Relaxed surfaces of Cr7C5 (C2/m)

Miller indices refer to the conventional cell with roughly a = 9.2 Å, b = 2.8 Å, c = 8.7 Å, beta = 105.7°. A slab's termination, or an adsorbate's site, needn't be the most stable one. Unless it was free, the lattice is the bulk crystal's, which may come from another functional.

A (101) slab (60 C and 84 Cr atoms), relaxed in RPBE with the first 72 atoms held:
144
Lattice="8.5144 0 0 0 14.1928 0 0 0 24.6404" pbc="T T F"
Cr 1.419 6.017 6.011
Cr 4.257 6.017 6.011
Cr 7.095 6.017 6.011
Cr 0 8.352 6.186
Cr 2.838 8.352 6.186
Cr 5.676 8.352 6.186
C 1.419 9.522 6.621
C 4.257 9.522 6.621
C 7.095 9.522 6.621
Cr 0 11.013 6.688
Cr 2.838 11.013 6.688
Cr 5.676 11.013 6.688
C 1.419 12.359 6.67
C 4.257 12.359 6.67
C 7.095 12.359 6.67
Cr 0 13.707 7.047
Cr 2.838 13.707 7.047
Cr 5.676 13.707 7.047
C 1.419 0.893 7.133
C 4.257 0.893 7.133
C 7.095 0.893 7.133
C 0 6.616 7.062
C 2.838 6.616 7.062
C 5.676 6.616 7.062
C 1.419 3.674 7.508
C 4.257 3.674 7.508
C 7.095 3.674 7.508
Cr 0 2.185 7.598
Cr 2.838 2.185 7.598
Cr 5.676 2.185 7.598
Cr 0 4.829 7.92
Cr 2.838 4.829 7.92
Cr 5.676 4.829 7.92
Cr 1.419 7.537 8.188
Cr 4.257 7.537 8.188
Cr 7.095 7.537 8.188
Cr 0 9.699 8.593
Cr 2.838 9.699 8.593
Cr 5.676 9.699 8.593
Cr 1.419 12.123 8.701
Cr 4.257 12.123 8.701
Cr 7.095 12.123 8.701
Cr 1.419 0.437 9.164
Cr 4.257 0.437 9.164
Cr 7.095 0.437 9.164
C 0 1.859 9.486
C 2.838 1.859 9.486
C 5.676 1.859 9.486
Cr 1.419 3.34 9.659
Cr 4.257 3.34 9.659
Cr 7.095 3.34 9.659
C 0 7.678 9.732
C 2.838 7.678 9.732
C 5.676 7.678 9.732
C 1.419 10.405 9.73
C 4.257 10.405 9.73
C 7.095 10.405 9.73
C 0 13.159 9.728
C 2.838 13.159 9.728
C 5.676 13.159 9.728
C 0 4.754 9.885
C 2.838 4.754 9.885
C 5.676 4.754 9.885
Cr 1.419 6.067 10.304
Cr 4.257 6.067 10.304
Cr 7.095 6.067 10.304
Cr 1.419 8.654 10.7
Cr 4.257 8.654 10.7
Cr 7.095 8.654 10.7
Cr 0 11.264 10.817
Cr 2.838 11.264 10.817
Cr 5.676 11.264 10.817
Cr 1.419 13.344 11.308
Cr 4.262 13.342 11.319
Cr 7.09 13.342 11.319
Cr 0.005 1.767 11.436
Cr 2.834 1.767 11.436
Cr 5.676 1.764 11.442
Cr 0.003 4.347 11.847
Cr 2.835 4.347 11.847
Cr 5.676 4.362 11.834
C 1.419 5.669 12.267
C 4.257 5.664 12.264
C 7.096 5.664 12.264
C 2.84 0.009 12.383
C 5.676 0.025 12.4
C 8.513 0.009 12.383
C 4.256 2.738 12.411
C 7.097 2.738 12.411
C 1.419 2.754 12.418
C 1.419 11.452 12.395
C 4.258 11.467 12.428
C 7.094 11.467 12.428
Cr 2.84 7.086 12.485
Cr 5.676 7.075 12.487
Cr 8.512 7.086 12.485
C 1.419 8.571 12.656
C 4.26 8.566 12.655
C 7.092 8.566 12.655
Cr 2.843 9.995 12.978
Cr 5.676 9.993 12.973
Cr 8.509 9.995 12.978
Cr 0.029 12.497 13.438
Cr 2.809 12.497 13.438
Cr 5.676 12.525 13.438
Cr 1.419 0.747 13.518
Cr 4.234 0.732 13.522
Cr 7.118 0.732 13.522
Cr 2.849 2.887 13.974
Cr 5.676 2.893 13.954
Cr 8.503 2.887 13.974
Cr 1.419 5.591 14.228
Cr 4.241 5.594 14.232
Cr 7.112 5.594 14.232
Cr 4.256 8.25 14.544
Cr 7.096 8.25 14.544
Cr 1.419 8.252 14.543
C 5.676 6.744 14.638
C 0.008 6.773 14.608
C 2.83 6.773 14.608
C 0.003 9.553 15.015
C 2.835 9.553 15.015
C 5.676 9.551 15.001
C 1.419 3.807 15.108
C 4.26 3.811 15.081
C 7.092 3.811 15.081
Cr 1.419 10.93 15.099
Cr 4.245 10.925 15.081
Cr 7.108 10.925 15.081
C 2.887 1.002 15.219
C 8.465 1.002 15.219
C 5.676 12.277 15.41
Cr 1.419 13.613 15.422
C 2.846 12.311 15.501
C 8.506 12.311 15.502
Cr 4.29 13.622 15.502
Cr 7.063 13.622 15.502
Cr 1.419 2.057 15.934
Cr 4.334 2.019 15.956
Cr 7.018 2.018 15.956
Cr 5.676 4.374 16.135
Cr 2.851 4.295 16.198
Cr 8.502 4.294 16.198
C 5.676 0.708 16.307
